Relaxed point defects in B3AsP2 (P3m1)

Each is one defect in a periodic cell, named by the atoms that it adds and removes. Nearby atoms may have rearranged, and its site needn't be the most stable one. Unless it was free, the lattice is the bulk crystal's, which may come from another functional.

One P vacancy (As18B54P35, charge -1, atomic moments summing to 0.9 μB), relaxed in r2SCAN:
107
Lattice="9.7515 0 0 4.8757 8.445 0 0 0 16.1731" pbc="T T T"
B 3.248 1.874 0.017
B 6.502 1.874 0.008
B 4.871 4.687 0.007
B 8.121 4.688 0.016
B 11.375 4.688 0.016
B 6.497 7.503 0.017
B 9.748 7.502 0.002
B 13.002 7.508 0.007
As 3.251 1.875 2.11
As 6.5 1.875 2.105
As 9.752 1.875 2.092
As 4.875 4.69 2.107
As 8.123 4.691 2.108
As 11.377 4.691 2.109
As 6.499 7.503 2.109
As 9.748 7.504 2.102
As 13.002 7.506 2.104
B 1.625 0.938 2.833
B 4.878 0.936 2.835
B 8.13 0.939 2.831
B 3.252 3.754 2.838
B 6.501 3.753 2.837
B 9.752 3.751 2.831
B 4.876 6.568 2.837
B 8.126 6.568 2.837
B 11.377 6.57 2.834
As 1.625 0.939 4.908
As 4.876 0.936 4.909
As 8.127 0.938 4.907
As 3.253 3.752 4.911
As 6.499 3.751 4.91
As 9.752 3.751 4.906
As 4.875 6.567 4.91
As 8.126 6.568 4.91
As 11.377 6.567 4.908
B 3.25 1.874 5.653
B 6.498 1.874 5.651
B 9.75 1.875 5.652
B 4.874 4.689 5.654
B 8.124 4.688 5.65
B 11.375 4.689 5.651
B 6.498 7.505 5.651
B 9.75 7.503 5.653
B 13 7.503 5.65
P 3.247 1.872 7.619
P 6.495 1.874 7.615
P 9.747 1.873 7.618
P 4.873 4.69 7.619
P 8.125 4.691 7.616
P 11.372 4.69 7.617
P 6.5 7.505 7.617
P 9.749 7.504 7.618
P 12.997 7.502 7.615
B 1.63 0.935 8.277
B 4.875 0.939 8.277
B 8.116 0.933 8.268
B 3.25 3.754 8.276
B 6.503 3.755 8.275
B 9.751 3.759 8.276
B 4.877 6.569 8.276
B 8.126 6.568 8.275
B 11.377 6.567 8.276
P 1.61 0.944 10.277
P 4.872 0.941 10.264
P 8.131 0.941 10.262
P 9.749 3.736 10.277
P 3.248 3.752 10.264
P 6.504 3.754 10.262
P 4.877 6.571 10.263
P 8.126 6.568 10.262
P 11.377 6.564 10.262
B 9.734 1.865 10.768
B 3.24 1.875 10.924
B 6.5 1.874 10.914
B 4.873 4.689 10.917
B 8.127 4.687 10.922
B 11.37 4.683 10.923
B 6.498 7.508 10.923
B 9.749 7.505 10.914
B 12.999 7.506 10.913
P 3.229 1.877 12.905
P 6.53 1.885 12.891
P 4.877 4.691 12.905
P 8.14 4.691 12.907
P 11.368 4.677 12.905
P 6.506 7.518 12.907
P 9.748 7.504 12.898
P 13.021 7.524 12.891
B 8.112 6.56 13.543
B 11.388 6.568 13.549
B 1.812 0.827 13.637
B 4.881 0.946 13.552
B 8.01 0.87 13.589
B 3.251 3.753 13.556
B 6.512 3.756 13.556
B 9.752 3.983 13.638
B 4.883 6.576 13.556
P 1.638 0.928 15.528
P 4.876 0.94 15.536
P 8.131 0.941 15.519
P 3.248 3.751 15.542
P 6.503 3.753 15.542
P 9.75 3.769 15.527
P 4.877 6.569 15.542
P 8.122 6.566 15.535
P 11.38 6.567 15.535
B 9.756 1.878 16.157

One P vacancy (As18B54P35, charge -2, atomic moments summing to 0.5 μB), relaxed in r2SCAN:
107
Lattice="9.7515 0 0 4.8757 8.445 0 0 0 16.1731" pbc="T T T"
B 3.243 1.871 0.007
B 6.498 1.871 0.013
B 4.871 4.687 0.001
B 8.122 4.683 0.008
B 11.37 4.683 0.007
B 6.494 7.504 0.009
B 12.998 7.504 0.013
As 3.249 1.875 2.103
As 6.497 1.874 2.107
As 9.75 1.873 2.087
As 4.873 4.689 2.102
As 8.122 4.687 2.104
As 11.376 4.687 2.104
As 6.497 7.502 2.103
As 9.748 7.502 2.097
As 13.001 7.502 2.106
B 1.623 0.938 2.833
B 4.874 0.935 2.834
B 8.129 0.939 2.833
B 9.751 3.748 2.832
B 3.253 3.753 2.836
B 6.499 3.753 2.837
B 4.876 6.566 2.837
B 8.125 6.567 2.833
B 11.376 6.567 2.833
As 1.626 0.94 4.911
As 4.877 0.938 4.909
As 8.127 0.939 4.912
As 3.255 3.754 4.911
As 6.501 3.754 4.912
As 9.753 3.752 4.91
As 4.876 6.568 4.912
As 8.128 6.57 4.908
As 11.377 6.57 4.908
B 3.253 1.877 5.654
B 6.497 1.877 5.656
B 9.751 1.876 5.662
B 4.876 4.691 5.657
B 8.124 4.693 5.652
B 11.379 4.693 5.653
B 6.5 7.504 5.653
B 9.751 7.506 5.656
B 13 7.503 5.656
P 3.252 1.874 7.62
P 6.503 1.873 7.621
P 9.752 1.877 7.634
P 4.878 4.694 7.624
P 8.131 4.693 7.617
P 11.375 4.694 7.618
P 6.504 7.512 7.617
P 9.751 7.507 7.624
P 12.999 7.511 7.621
B 1.642 0.935 8.285
B 4.88 0.942 8.278
B 8.12 0.936 8.29
B 3.253 3.757 8.279
B 6.509 3.757 8.279
B 9.756 3.773 8.284
B 4.881 6.576 8.279
B 8.127 6.571 8.271
B 11.381 6.572 8.277
P 4.88 0.946 10.266
P 1.581 0.97 10.285
P 8.178 0.97 10.29
P 9.755 3.704 10.282
P 3.249 3.753 10.265
P 6.512 3.753 10.267
P 4.88 6.58 10.267
P 8.125 6.569 10.259
P 11.385 6.57 10.264
B 9.754 1.881 10.848
B 3.238 1.872 10.915
B 6.514 1.871 10.917
B 4.878 4.693 10.913
B 8.139 4.683 10.913
B 11.367 4.684 10.914
B 6.499 7.522 10.913
B 9.751 7.506 10.909
B 13.003 7.521 10.917
P 3.224 1.875 12.894
P 6.524 1.874 12.896
P 4.877 4.69 12.901
P 8.14 4.682 12.898
P 11.362 4.67 12.894
P 6.499 7.52 12.898
P 9.747 7.502 12.894
P 13.01 7.523 12.897
B 4.872 0.951 13.541
B 3.246 3.75 13.549
B 8.106 6.555 13.531
B 11.388 6.555 13.538
B 1.806 0.831 13.621
B 7.96 0.839 13.629
B 6.512 3.75 13.552
B 9.751 3.966 13.618
B 4.878 6.577 13.552
P 1.631 0.931 15.512
P 4.874 0.939 15.527
P 8.117 0.931 15.525
P 3.246 3.749 15.536
P 6.502 3.748 15.538
P 9.749 3.758 15.51
P 4.873 6.569 15.538
P 8.119 6.563 15.525
P 11.378 6.563 15.526
B 9.748 1.871 16.153
B 9.745 7.5 16.167

One As vacancy (As17B54P36, charge -3), loosely relaxed in r2SCAN:
107
Lattice="9.7515 0 0 4.8757 8.445 0 0 0 16.1731" pbc="T T T"
B 3.248 1.869 0.023
B 6.488 1.879 0.037
B 4.868 4.686 0.028
B 8.116 4.68 0.026
B 11.368 4.691 0.025
B 6.487 7.502 0.026
B 9.745 7.502 0.029
B 12.997 7.49 0.041
B 9.779 1.892 0.195
B 10.017 2.031 1.964
As 6.628 1.814 2.132
As 3.208 1.867 2.113
As 8.123 4.639 2.12
As 4.864 4.683 2.121
As 11.345 4.658 2.116
As 6.454 7.526 2.119
As 9.743 7.498 2.128
As 13.005 7.642 2.136
B 1.407 1.025 2.745
B 9.724 3.523 2.743
B 4.89 0.944 2.821
B 3.234 3.744 2.826
B 6.468 3.712 2.812
B 4.823 6.56 2.81
B 8.103 6.554 2.818
B 11.391 6.57 2.818
As 8.098 0.923 4.832
As 1.556 0.95 4.865
As 4.861 0.929 4.906
As 3.23 3.744 4.904
As 6.478 3.719 4.897
As 9.727 3.687 4.864
As 4.831 6.567 4.896
As 8.097 6.551 4.896
As 11.364 6.559 4.904
B 3.21 1.854 5.629
B 4.859 4.683 5.643
B 8.11 4.661 5.624
B 11.335 4.668 5.632
B 6.466 7.505 5.624
B 9.724 7.488 5.642
B 6.493 1.846 5.675
B 9.693 1.842 5.684
B 12.971 7.517 5.676
P 3.223 1.86 7.603
P 6.476 1.862 7.621
P 9.724 1.86 7.626
P 4.855 4.679 7.61
P 8.107 4.671 7.6
P 11.348 4.674 7.605
P 6.475 7.498 7.6
P 9.729 7.492 7.609
P 12.977 7.492 7.622
B 1.604 0.928 8.281
B 4.853 0.928 8.28
B 8.104 0.926 8.297
B 3.229 3.741 8.269
B 6.482 3.741 8.281
B 9.732 3.74 8.283
B 4.856 6.558 8.281
B 8.104 6.556 8.266
B 11.356 6.554 8.281
P 1.612 0.928 10.266
P 4.858 0.928 10.267
P 8.111 0.93 10.274
P 3.234 3.744 10.26
P 6.488 3.746 10.267
P 9.736 3.746 10.268
P 4.862 6.561 10.266
P 8.11 6.559 10.259
P 11.36 6.558 10.267
B 3.233 1.866 10.93
B 6.485 1.865 10.936
B 9.737 1.866 10.934
B 4.858 4.681 10.926
B 8.11 4.682 10.931
B 11.359 4.68 10.932
B 6.486 7.496 10.93
B 9.732 7.494 10.928
B 12.984 7.497 10.937
P 3.238 1.867 12.92
P 6.496 1.868 12.927
P 9.743 1.871 12.923
P 4.864 4.684 12.914
P 8.116 4.684 12.92
P 11.362 4.684 12.921
P 6.489 7.5 12.92
P 9.738 7.498 12.918
P 12.992 7.506 12.928
B 1.616 0.934 13.588
B 4.867 0.931 13.579
B 8.134 0.943 13.608
B 3.243 3.749 13.576
B 9.743 3.748 13.589
B 6.491 3.752 13.578
B 4.87 6.561 13.578
B 8.118 6.564 13.579
B 11.366 6.564 13.58
P 1.61 0.947 15.582
P 4.883 0.941 15.571
P 8.149 0.951 15.612
P 6.492 3.742 15.566
P 9.751 3.735 15.582
P 3.247 3.751 15.564
P 4.861 6.567 15.566
P 8.118 6.563 15.569
P 11.384 6.571 15.571

One As vacancy (As17B54P36, charge -1, atomic moments summing to 1 μB), loosely relaxed in r2SCAN:
107
Lattice="9.7515 0 0 4.8757 8.445 0 0 0 16.1731" pbc="T T T"
B 3.237 1.877 0.022
B 6.51 1.878 0.017
B 4.874 4.688 0.012
B 8.13 4.685 0.022
B 11.371 4.681 0.021
B 6.498 7.51 0.022
B 9.752 7.506 0.018
B 13.007 7.51 0.016
As 3.166 1.876 2.116
As 6.578 1.889 2.107
As 11.347 4.639 2.116
As 4.869 4.68 2.105
As 8.143 4.67 2.119
As 6.486 7.53 2.12
As 9.753 7.508 2.111
As 13.05 7.552 2.107
B 4.877 0.944 2.829
B 8.259 0.995 2.836
B 3.246 3.749 2.829
B 6.5 3.76 2.828
B 4.882 6.552 2.829
B 8.122 6.568 2.826
B 11.387 6.571 2.826
B 1.541 0.928 2.872
B 9.722 3.743 2.882
As 1.611 0.936 4.901
As 4.878 0.939 4.9
As 8.157 0.954 4.889
As 3.245 3.75 4.902
As 9.745 3.747 4.902
As 6.497 3.753 4.902
As 4.876 6.563 4.904
As 8.124 6.568 4.901
As 11.38 6.571 4.899
B 3.246 1.872 5.645
B 6.509 1.873 5.638
B 4.868 4.685 5.647
B 11.372 4.691 5.646
B 9.75 7.504 5.642
B 13.005 7.514 5.639
B 9.758 1.882 5.684
B 8.121 4.689 5.65
B 6.497 7.503 5.651
P 3.249 1.873 7.61
P 6.504 1.874 7.607
P 9.753 1.877 7.629
P 4.874 4.689 7.611
P 8.124 4.691 7.611
P 11.375 4.691 7.61
P 6.499 7.504 7.613
P 9.75 7.504 7.606
P 13.003 7.508 7.607
B 1.629 0.937 8.278
B 4.879 0.938 8.267
B 8.129 0.939 8.276
B 3.251 3.754 8.269
B 6.503 3.754 8.27
B 9.753 3.758 8.277
B 4.877 6.569 8.271
B 8.129 6.57 8.272
B 11.38 6.571 8.268
P 1.629 0.938 10.261
P 4.878 0.939 10.255
P 8.127 0.938 10.261
P 3.253 3.753 10.254
P 6.502 3.753 10.255
P 9.753 3.756 10.259
P 4.877 6.568 10.256
P 8.128 6.569 10.258
P 11.38 6.569 10.255
B 3.252 1.875 10.917
B 6.498 1.875 10.917
B 9.751 1.875 10.916
B 4.874 4.689 10.915
B 8.124 4.69 10.915
B 11.377 4.691 10.915
B 6.5 7.503 10.916
B 9.751 7.505 10.917
B 13.001 7.503 10.916
P 3.251 1.873 12.904
P 6.498 1.875 12.903
P 9.75 1.875 12.901
P 4.876 4.691 12.903
P 8.127 4.693 12.901
P 11.375 4.693 12.902
P 6.503 7.504 12.902
P 9.752 7.507 12.907
P 13 7.503 12.902
B 1.633 0.935 13.557
B 4.878 0.942 13.568
B 8.122 0.935 13.552
B 3.252 3.755 13.56
B 6.505 3.756 13.56
B 9.753 3.762 13.556
B 4.88 6.57 13.561
B 8.129 6.57 13.564
B 11.381 6.569 13.566
P 8.138 0.944 15.547
P 3.249 3.752 15.548
P 6.507 3.755 15.549
P 1.613 0.944 15.554
P 4.877 0.945 15.563
P 9.752 3.739 15.555
P 4.88 6.571 15.55
P 8.128 6.569 15.556
P 11.382 6.567 15.559
B 9.745 1.87 16.043

One As vacancy (As17B54P36, charge -2, atomic moments summing to 0.6 μB), loosely relaxed in r2SCAN:
107
Lattice="9.7515 0 0 4.8757 8.445 0 0 0 16.1731" pbc="T T T"
B 3.249 1.87 0.018
B 6.489 1.868 0.023
B 4.868 4.686 0.028
B 8.117 4.678 0.028
B 11.371 4.692 0.02
B 6.487 7.504 0.029
B 9.736 7.497 0.029
B 12.989 7.499 0.023
B 9.784 1.894 0.188
B 10.028 2.035 1.948
As 6.582 1.789 2.103
As 3.211 1.877 2.106
As 8.129 4.634 2.12
As 4.871 4.688 2.121
As 11.355 4.658 2.11
As 6.453 7.536 2.12
As 9.717 7.484 2.126
As 12.966 7.617 2.103
B 4.878 0.922 2.836
B 1.419 1.032 2.759
B 9.734 3.529 2.756
B 6.497 3.695 2.829
B 3.245 3.751 2.832
B 8.086 6.545 2.83
B 4.824 6.594 2.83
B 11.366 6.577 2.835
As 8.107 0.928 4.844
As 4.859 0.925 4.914
As 1.564 0.953 4.87
As 3.235 3.746 4.908
As 6.486 3.718 4.908
As 9.734 3.691 4.869
As 4.835 6.573 4.91
As 8.096 6.552 4.904
As 11.36 6.561 4.914
B 3.213 1.859 5.634
B 4.864 4.683 5.643
B 8.116 4.662 5.629
B 11.341 4.668 5.635
B 6.47 7.511 5.631
B 9.721 7.487 5.649
B 6.492 1.841 5.676
B 9.7 1.846 5.688
B 12.968 7.518 5.678
P 3.223 1.862 7.607
P 6.478 1.861 7.627
P 9.726 1.861 7.632
P 4.857 4.68 7.613
P 8.109 4.671 7.604
P 11.35 4.674 7.607
P 6.476 7.5 7.606
P 9.728 7.491 7.615
P 12.978 7.493 7.628
B 1.606 0.929 8.283
B 4.854 0.928 8.279
B 8.106 0.927 8.296
B 3.231 3.743 8.27
B 6.484 3.742 8.28
B 9.734 3.741 8.284
B 4.857 6.559 8.282
B 8.104 6.555 8.269
B 11.357 6.553 8.281
P 1.612 0.928 10.267
P 4.859 0.928 10.266
P 8.113 0.93 10.274
P 3.236 3.744 10.261
P 6.488 3.745 10.267
P 9.737 3.746 10.269
P 4.863 6.562 10.268
P 8.109 6.558 10.261
P 11.36 6.558 10.267
B 3.234 1.865 10.927
B 6.485 1.864 10.932
B 9.737 1.866 10.932
B 4.859 4.681 10.925
B 8.109 4.681 10.929
B 11.36 4.681 10.928
B 6.485 7.496 10.93
B 9.731 7.494 10.926
B 12.984 7.498 10.933
P 3.237 1.868 12.916
P 6.495 1.867 12.922
P 9.745 1.872 12.918
P 4.864 4.685 12.913
P 8.114 4.682 12.918
P 11.363 4.683 12.917
P 6.488 7.5 12.92
P 9.736 7.496 12.915
P 12.992 7.505 12.924
B 1.617 0.935 13.584
B 4.867 0.93 13.572
B 8.135 0.944 13.596
B 3.244 3.749 13.572
B 6.49 3.749 13.575
B 9.744 3.748 13.584
B 4.867 6.562 13.577
B 8.115 6.561 13.577
B 11.365 6.565 13.573
P 1.613 0.946 15.576
P 4.877 0.933 15.561
P 8.155 0.955 15.598
P 6.494 3.743 15.564
P 9.752 3.738 15.575
P 3.247 3.752 15.559
P 4.865 6.568 15.565
P 8.113 6.56 15.566
P 11.372 6.571 15.561

One B vacancy (As18B53P36, charge -3), loosely relaxed in r2SCAN:
107
Lattice="9.7515 0 0 4.8757 8.445 0 0 0 16.1731" pbc="T T T"
B 3.264 1.884 0.026
B 6.502 1.874 0.025
B 9.738 1.88 0.028
B 4.873 4.695 0.026
B 8.129 4.695 0.027
B 11.377 4.684 0.02
B 6.498 7.496 0.03
B 9.746 7.511 0.02
B 13.003 7.508 0.022
As 3.149 1.812 2.122
As 9.871 1.788 2.128
As 6.507 1.872 2.123
As 4.871 4.7 2.123
As 8.137 4.701 2.122
As 11.374 4.662 2.123
As 9.732 7.516 2.123
As 13.006 7.509 2.124
As 6.487 7.662 2.132
B 4.862 0.969 2.807
B 8.15 0.963 2.807
B 3.267 3.719 2.807
B 9.741 3.702 2.802
B 6.507 3.759 2.822
B 4.909 6.58 2.807
B 8.079 6.589 2.803
B 11.368 6.559 2.812
As 1.629 0.941 4.815
As 8.144 0.949 4.892
As 4.866 0.952 4.893
As 3.257 3.737 4.894
As 9.755 3.733 4.891
As 6.506 3.759 4.901
As 4.893 6.581 4.892
As 8.11 6.584 4.891
As 11.377 6.568 4.893
B 6.504 1.873 5.637
B 4.873 4.698 5.638
B 8.136 4.699 5.636
B 11.378 4.685 5.634
B 9.748 7.511 5.634
B 13.004 7.509 5.634
B 3.23 1.864 5.665
B 9.775 1.861 5.666
B 6.5 7.536 5.666
P 3.247 1.875 7.611
P 6.5 1.875 7.604
P 9.751 1.874 7.611
P 4.873 4.692 7.605
P 8.128 4.693 7.603
P 11.375 4.686 7.601
P 6.499 7.508 7.612
P 9.747 7.508 7.601
P 13.002 7.507 7.601
B 1.626 0.94 8.286
B 4.876 0.941 8.273
B 8.127 0.94 8.273
B 3.252 3.753 8.274
B 6.503 3.756 8.267
B 9.752 3.753 8.274
B 4.877 6.57 8.274
B 8.127 6.571 8.274
B 11.377 6.569 8.263
P 1.626 0.939 10.261
P 4.878 0.938 10.257
P 8.126 0.939 10.257
P 3.252 3.756 10.258
P 6.502 3.755 10.254
P 9.752 3.756 10.258
P 4.876 6.569 10.258
P 8.129 6.569 10.257
P 11.377 6.568 10.251
B 3.251 1.876 10.923
B 6.499 1.876 10.921
B 9.748 1.876 10.922
B 4.875 4.69 10.922
B 8.124 4.69 10.923
B 11.375 4.692 10.922
B 6.499 7.503 10.923
B 9.751 7.504 10.922
B 12.998 7.504 10.92
P 3.253 1.878 12.907
P 6.502 1.876 12.908
P 9.751 1.878 12.907
P 4.874 4.693 12.909
P 8.127 4.693 12.91
P 11.377 4.692 12.909
P 6.5 7.507 12.908
P 9.752 7.506 12.908
P 13 7.506 12.907
B 1.629 0.942 13.564
B 4.884 0.939 13.569
B 8.126 0.939 13.568
B 3.254 3.762 13.57
B 6.504 3.756 13.573
B 9.754 3.76 13.571
B 4.875 6.571 13.57
B 8.132 6.57 13.571
B 11.38 6.571 13.568
P 1.626 0.941 15.542
P 8.133 0.948 15.559
P 4.873 0.951 15.558
P 3.26 3.747 15.559
P 9.75 3.746 15.561
P 6.504 3.757 15.563
P 4.888 6.573 15.561
P 8.118 6.574 15.562
P 11.377 6.569 15.559

One B vacancy (As18B53P36, charge -1), loosely relaxed in r2SCAN:
107
Lattice="9.7515 0 0 4.8757 8.445 0 0 0 16.1731" pbc="T T T"
B 6.504 1.88 0.017
B 9.757 1.901 0.012
B 4.879 4.692 0.016
B 8.131 4.693 0.013
B 11.381 4.701 0.016
B 6.522 7.493 0.011
B 9.759 7.507 0.017
B 13.019 7.516 0.019
As 3.123 1.817 2.073
As 6.5 1.881 2.108
As 9.89 1.908 2.104
As 4.878 4.687 2.108
As 8.121 4.69 2.104
As 11.37 4.712 2.115
As 9.757 7.492 2.115
As 13.037 7.524 2.115
As 6.582 7.609 2.103
B 4.797 0.916 2.845
B 8.183 0.944 2.848
B 3.203 3.706 2.839
B 6.491 3.746 2.839
B 9.731 3.758 2.828
B 8.113 6.549 2.826
B 4.912 6.598 2.84
B 11.398 6.585 2.843
As 1.601 0.926 4.828
As 4.843 0.932 4.913
As 8.137 0.941 4.915
As 3.231 3.729 4.91
As 6.492 3.748 4.911
As 9.741 3.739 4.907
As 4.884 6.575 4.911
As 8.107 6.567 4.906
As 11.376 6.568 4.912
B 6.489 1.865 5.641
B 4.861 4.687 5.64
B 8.121 4.689 5.649
B 11.365 4.687 5.646
B 9.742 7.497 5.647
B 3.214 1.857 5.669
B 9.77 1.867 5.678
B 6.5 7.528 5.675
B 13.002 7.505 5.651
P 3.244 1.873 7.622
P 6.496 1.873 7.61
P 9.748 1.876 7.625
P 4.87 4.69 7.609
P 8.122 4.69 7.614
P 11.372 4.689 7.613
P 6.498 7.505 7.622
P 9.747 7.504 7.613
P 13.001 7.506 7.615
B 1.623 0.938 8.285
B 4.875 0.939 8.275
B 8.125 0.94 8.277
B 3.25 3.754 8.274
B 6.499 3.753 8.268
B 9.75 3.755 8.277
B 4.876 6.568 8.276
B 8.125 6.568 8.277
B 11.377 6.57 8.27
P 1.626 0.939 10.262
P 4.878 0.939 10.259
P 8.127 0.94 10.26
P 3.251 3.756 10.257
P 6.502 3.754 10.255
P 9.753 3.757 10.259
P 4.876 6.569 10.258
P 8.13 6.569 10.259
P 11.38 6.57 10.257
B 3.25 1.877 10.916
B 6.499 1.875 10.917
B 9.749 1.878 10.917
B 4.874 4.69 10.915
B 8.124 4.69 10.915
B 11.376 4.693 10.917
B 6.5 7.503 10.916
B 9.753 7.505 10.917
B 13.002 7.506 10.918
P 3.252 1.878 12.9
P 6.502 1.877 12.904
P 9.752 1.881 12.899
P 4.877 4.693 12.902
P 8.128 4.693 12.899
P 11.379 4.696 12.901
P 6.504 7.504 12.898
P 9.757 7.507 12.902
P 13.006 7.509 12.905
B 1.629 0.941 13.547
B 4.881 0.94 13.561
B 8.131 0.943 13.565
B 3.254 3.759 13.559
B 6.505 3.757 13.561
B 9.758 3.764 13.556
B 4.881 6.57 13.563
B 8.137 6.57 13.556
B 11.385 6.575 13.562
P 1.624 0.936 15.52
P 3.254 3.758 15.547
P 6.508 3.758 15.548
P 9.758 3.762 15.54
P 8.135 6.57 15.54
P 4.88 0.942 15.55
P 8.14 0.953 15.556
P 4.894 6.573 15.553
P 11.392 6.579 15.551
B 3.251 1.88 16.171

One B vacancy (As18B53P36, charge -2, atomic moments summing to 0.6 μB), loosely relaxed in r2SCAN:
107
Lattice="9.7515 0 0 4.8757 8.445 0 0 0 16.1731" pbc="T T T"
B 3.254 1.881 0.009
B 6.5 1.877 0.021
B 9.743 1.89 0.016
B 4.875 4.691 0.02
B 8.127 4.692 0.019
B 11.375 4.691 0.018
B 6.507 7.489 0.018
B 9.749 7.506 0.018
B 13.009 7.51 0.019
As 3.156 1.833 2.096
As 6.502 1.875 2.115
As 9.88 1.85 2.11
As 4.873 4.694 2.115
As 8.128 4.694 2.113
As 11.369 4.693 2.118
As 9.743 7.5 2.118
As 13.023 7.516 2.118
As 6.533 7.633 2.112
B 4.834 0.937 2.832
B 8.169 0.954 2.828
B 3.234 3.725 2.829
B 9.736 3.733 2.814
B 6.499 3.753 2.829
B 4.914 6.589 2.822
B 8.096 6.566 2.813
B 11.385 6.577 2.828
As 1.621 0.937 4.832
As 4.858 0.944 4.91
As 8.143 0.946 4.907
As 3.248 3.737 4.908
As 9.748 3.736 4.899
As 6.499 3.753 4.905
As 4.892 6.578 4.903
As 8.109 6.575 4.898
As 11.376 6.568 4.904
B 6.499 1.87 5.642
B 4.869 4.694 5.642
B 8.128 4.693 5.642
B 11.371 4.686 5.64
B 9.744 7.504 5.64
B 13.004 7.506 5.641
B 3.225 1.863 5.673
B 9.773 1.865 5.673
B 6.502 7.532 5.672
P 3.247 1.874 7.622
P 6.499 1.873 7.61
P 9.751 1.875 7.62
P 4.872 4.692 7.609
P 8.125 4.691 7.608
P 11.374 4.688 7.607
P 6.499 7.507 7.619
P 9.747 7.506 7.607
P 13.002 7.506 7.607
B 1.625 0.939 8.289
B 4.877 0.94 8.275
B 8.127 0.939 8.276
B 3.252 3.755 8.275
B 6.502 3.754 8.268
B 9.752 3.755 8.275
B 4.877 6.57 8.276
B 8.127 6.569 8.275
B 11.377 6.569 8.266
P 1.627 0.94 10.265
P 4.878 0.94 10.258
P 8.127 0.94 10.259
P 3.253 3.756 10.258
P 6.502 3.754 10.255
P 9.753 3.756 10.257
P 4.877 6.569 10.258
P 8.129 6.569 10.257
P 11.379 6.57 10.253
B 3.251 1.877 10.921
B 6.499 1.876 10.919
B 9.748 1.877 10.92
B 4.875 4.69 10.918
B 8.124 4.69 10.917
B 11.376 4.692 10.917
B 6.5 7.503 10.92
B 9.752 7.505 10.917
B 13 7.505 10.917
P 3.25 1.877 12.905
P 6.501 1.875 12.906
P 9.751 1.878 12.903
P 4.874 4.693 12.905
P 8.127 4.693 12.902
P 11.377 4.694 12.903
P 6.501 7.505 12.903
P 9.754 7.506 12.903
P 13.002 7.507 12.904
B 1.628 0.94 13.558
B 4.881 0.939 13.564
B 8.127 0.939 13.566
B 3.252 3.76 13.563
B 6.504 3.756 13.564
B 9.756 3.761 13.561
B 4.876 6.57 13.565
B 8.134 6.57 13.561
B 11.382 6.573 13.564
P 1.623 0.936 15.534
P 9.751 3.753 15.548
P 8.124 6.569 15.549
P 4.876 0.944 15.554
P 8.134 0.949 15.556
P 3.254 3.753 15.552
P 6.505 3.757 15.553
P 4.888 6.569 15.555
P 11.382 6.573 15.554

One interstitial P atom (As18B54P37, charge +1), relaxed in r2SCAN:
109
Lattice="9.7515 0 0 4.8757 8.445 0 0 0 16.1731" pbc="T T T"
B 3.253 1.87 0.005
B 6.502 1.877 0.014
B 9.76 1.873 0.009
B 4.876 4.682 0.011
B 8.131 4.694 0.014
B 11.384 4.685 0.01
B 6.502 7.507 0.006
B 9.755 7.507 0.009
B 13.002 7.501 0.017
As 3.254 1.87 2.108
As 6.504 1.878 2.109
As 9.763 1.874 2.111
As 4.878 4.684 2.107
As 8.134 4.695 2.106
As 11.386 4.688 2.109
As 6.505 7.509 2.108
As 9.757 7.509 2.108
As 13.004 7.505 2.103
B 1.637 0.938 2.85
B 4.881 0.942 2.84
B 8.134 0.938 2.822
B 3.257 3.743 2.84
B 6.512 3.758 2.827
B 9.76 3.756 2.827
B 4.878 6.566 2.818
B 8.134 6.573 2.829
B 11.384 6.569 2.83
As 1.626 0.933 4.939
As 4.887 0.943 4.921
As 8.131 0.936 4.888
As 3.257 3.746 4.924
As 6.518 3.762 4.896
As 9.762 3.759 4.897
As 4.867 6.562 4.883
As 8.135 6.573 4.901
As 11.384 6.569 4.902
B 6.52 1.888 5.635
B 9.744 1.884 5.631
B 4.887 4.689 5.637
B 8.14 4.697 5.643
B 11.384 4.692 5.649
B 6.489 7.483 5.628
B 9.76 7.509 5.647
B 13.005 7.507 5.643
B 3.251 1.859 5.699
P 6.582 1.91 7.59
P 9.691 1.909 7.576
P 4.905 4.701 7.595
P 8.151 4.711 7.607
P 11.392 4.705 7.609
P 6.444 7.398 7.572
P 9.771 7.531 7.607
P 13.002 7.508 7.609
P 3.473 2.034 7.657
B 5.047 0.969 8.279
B 8.128 0.957 8.269
B 6.539 3.777 8.272
B 9.777 3.768 8.278
B 3.304 3.85 8.282
B 4.853 6.517 8.269
B 8.132 6.597 8.271
B 11.383 6.579 8.273
B 1.133 0.651 8.356
P 2.896 0.866 9.381
P 0.981 0.65 10.2
P 3.313 3.815 10.247
P 8.133 6.628 10.247
P 5.104 0.979 10.283
P 8.11 0.956 10.261
P 6.546 3.785 10.259
P 9.765 3.781 10.257
P 4.851 6.493 10.258
P 11.387 6.565 10.259
B 3.501 1.984 10.84
B 4.899 4.681 10.932
B 8.147 4.739 10.916
B 11.398 4.684 10.92
B 9.79 7.533 10.924
B 13.001 7.497 10.921
B 6.607 1.929 10.952
B 9.64 1.951 10.98
B 6.431 7.392 10.957
P 3.256 1.856 12.832
P 6.522 1.886 12.92
P 9.731 1.887 12.929
P 4.883 4.683 12.909
P 8.135 4.701 12.903
P 11.385 4.686 12.902
P 6.486 7.483 12.916
P 9.765 7.508 12.904
P 13.003 7.503 12.91
B 1.624 0.933 13.516
B 4.884 0.943 13.542
B 3.26 3.738 13.536
B 8.129 0.936 13.582
B 6.515 3.761 13.568
B 9.758 3.763 13.568
B 4.871 6.559 13.574
B 8.135 6.574 13.558
B 11.385 6.565 13.562
P 1.635 0.939 15.526
P 4.881 0.942 15.537
P 3.257 3.742 15.534
P 8.133 6.572 15.546
P 11.383 6.566 15.548
P 8.131 0.935 15.559
P 6.51 3.757 15.551
P 9.758 3.757 15.552
P 4.876 6.564 15.554
